Relaxed crystal structures

Rb3KSe2 (P21/m), relaxed in r2SCAN+rVV10:
{"group": "P2_1/m", "cell": {"a": 8.413, "b": 5.186, "c": 10.018, "beta": 91.05}, "sites": [["K", "2e", 0.1471, 0.25, 0.4273], ["Rb", "2e", 0.6546, 0.25, 0.0755], ["Rb", "2e", 0.0225, 0.25, 0.8157], ["Rb", "2e", 0.5266, 0.25, 0.6764], ["Se", "2e", 0.2508, 0.25, 0.1186], ["Se", "2e", 0.76, 0.25, 0.3967]]}

Cs3KHgSe3 (P-62c), relaxed in r2SCAN+rVV10:
{"group": "P-62c", "cell": {"a": 8.805, "c": 9.485}, "sites": [["K", "2c", "1/3", "2/3", 0.25], ["Hg", "2d", "2/3", "1/3", 0.25], ["Cs", "6g", 0.7086, 0, 0], ["Se", "6h", 0.3761, 0.0336, 0.25]]}

Cs3KHgSe3 (P31c), relaxed in r2SCAN+rVV10:
{"group": "P31c", "cell": {"a": 8.736, "c": 9.386}, "sites": [["K", "2b", "1/3", "2/3", 0.33], ["Hg", "2b", "2/3", "1/3", 0.2001], ["Cs", "6c", 0.6959, -0.0385, -0.0329], ["Se", "6c", 0.3859, 0.0233, 0.1911]]}

Cs3KCdSe3 (P31c), relaxed in r2SCAN+rVV10:
{"group": "P31c", "cell": {"a": 8.739, "c": 9.432}, "sites": [["K", "2b", "1/3", "2/3", 0.327], ["Cd", "2b", "2/3", "1/3", 0.2047], ["Cs", "6c", 0.6986, -0.0381, -0.0281], ["Se", "6c", 0.3895, 0.0264, 0.1943]]}

Cs3KHgSe3 (Cc), relaxed in r2SCAN+rVV10:
{"group": "Cc", "cell": {"a": 8.677, "b": 14.583, "c": 10.13, "beta": 90.92}, "sites": [["K", "4a", 0.505, 0.1188, 0.322], ["Hg", "4a", 0.4675, 0.1726, 0.723], ["Se", "4a", 0.59, 0.0313, 0.6089], ["Se", "4a", 0.6297, 0.3219, 0.7717], ["Se", "4a", 0.1736, 0.1825, 0.7717], ["Cs", "4a", 0.3127, 0.3498, 0.485], ["Cs", "4a", 0.3633, 0.2988, 0.0403], ["Cs", "4a", 0.1899, 0.0004, 0.0303]]}

Cs3KBeSe3 (P31c), relaxed in r2SCAN+rVV10:
{"group": "P31c", "cell": {"a": 8.427, "c": 9.322}, "sites": [["K", "2b", "1/3", "2/3", 0.32], ["Be", "2b", "2/3", "1/3", 0.1745], ["Cs", "6c", 0.6977, -0.0544, -0.0488], ["Se", "6c", 0.4308, 0.059, 0.1678]]}

Cs3KZnSe3 (P31c), relaxed in r2SCAN+rVV10:
{"group": "P31c", "cell": {"a": 8.581, "c": 9.373}, "sites": [["K", "2b", "1/3", "2/3", 0.323], ["Zn", "2b", "2/3", "1/3", 0.1867], ["Cs", "6c", 0.6974, -0.0461, -0.0419], ["Se", "6c", 0.4092, 0.0405, 0.1782]]}

Cs3KFeSe3 (P31c), relaxed in r2SCAN+rVV10:
{"group": "P31c", "cell": {"a": 8.585, "c": 9.468}, "sites": [["K", "2b", "1/3", "2/3", 0.323], ["Fe", "2b", "2/3", "1/3", 0.1864], ["Cs", "6c", 0.6939, -0.0485, -0.0392], ["Se", "6c", 0.4094, 0.0424, 0.1812]]}

Cs2KAuSe2 (Ibam), relaxed in PBEsol:
{"group": "Ibam", "cell": {"a": 6.685, "b": 17.066, "c": 7.457}, "sites": [["K", "4a", 0, 0, 0.25], ["Au", "4d", 0.5, 0, 0], ["Cs", "8j", 0.2557, 0.3238, 0], ["Se", "8j", 0.2661, 0.1117, 0]]}

Rb2KAuSe2 (R3m), relaxed in PBEsol:
{"group": "R3m", "cell": {"a": 5.6, "c": 23.633}, "sites": [["Rb", "3a", 0, 0, -0.0052], ["Rb", "3a", 0, 0, 0.2265], ["K", "3a", 0, 0, 0.4684], ["Au", "3a", 0, 0, 0.7236], ["Se", "3a", 0, 0, 0.6209], ["Se", "3a", 0, 0, 0.8256]]}

Rb2KCuSe2 (R3m), relaxed in PBEsol:
{"group": "R3m", "cell": {"a": 5.649, "c": 22.355}, "sites": [["Rb", "3a", 0, 0, -0.002], ["Rb", "3a", 0, 0, 0.2306], ["K", "3a", 0, 0, 0.4761], ["Cu", "3a", 0, 0, 0.7272], ["Se", "3a", 0, 0, 0.6272], ["Se", "3a", 0, 0, 0.8267]]}

Rb3KSe2 (R-3m), relaxed in r2SCAN:
{"group": "R-3m", "cell": {"a": 5.876, "c": 29.184}, "sites": [["K", "3a", 0, 0, 0], ["Rb", "3b", 0, 0, 0.5], ["Rb", "6c", 0, 0, 0.2241], ["Se", "6c", 0, 0, 0.1064]]}

Rb2KAuSe2 (R3m), relaxed in r2SCAN+rVV10:
{"group": "R3m", "cell": {"a": 5.608, "c": 23.539}, "sites": [["Rb", "3a", 0, 0, -0.0052], ["Rb", "3a", 0, 0, 0.2263], ["K", "3a", 0, 0, 0.4687], ["Au", "3a", 0, 0, 0.7235], ["Se", "3a", 0, 0, 0.6201], ["Se", "3a", 0, 0, 0.8262]]}
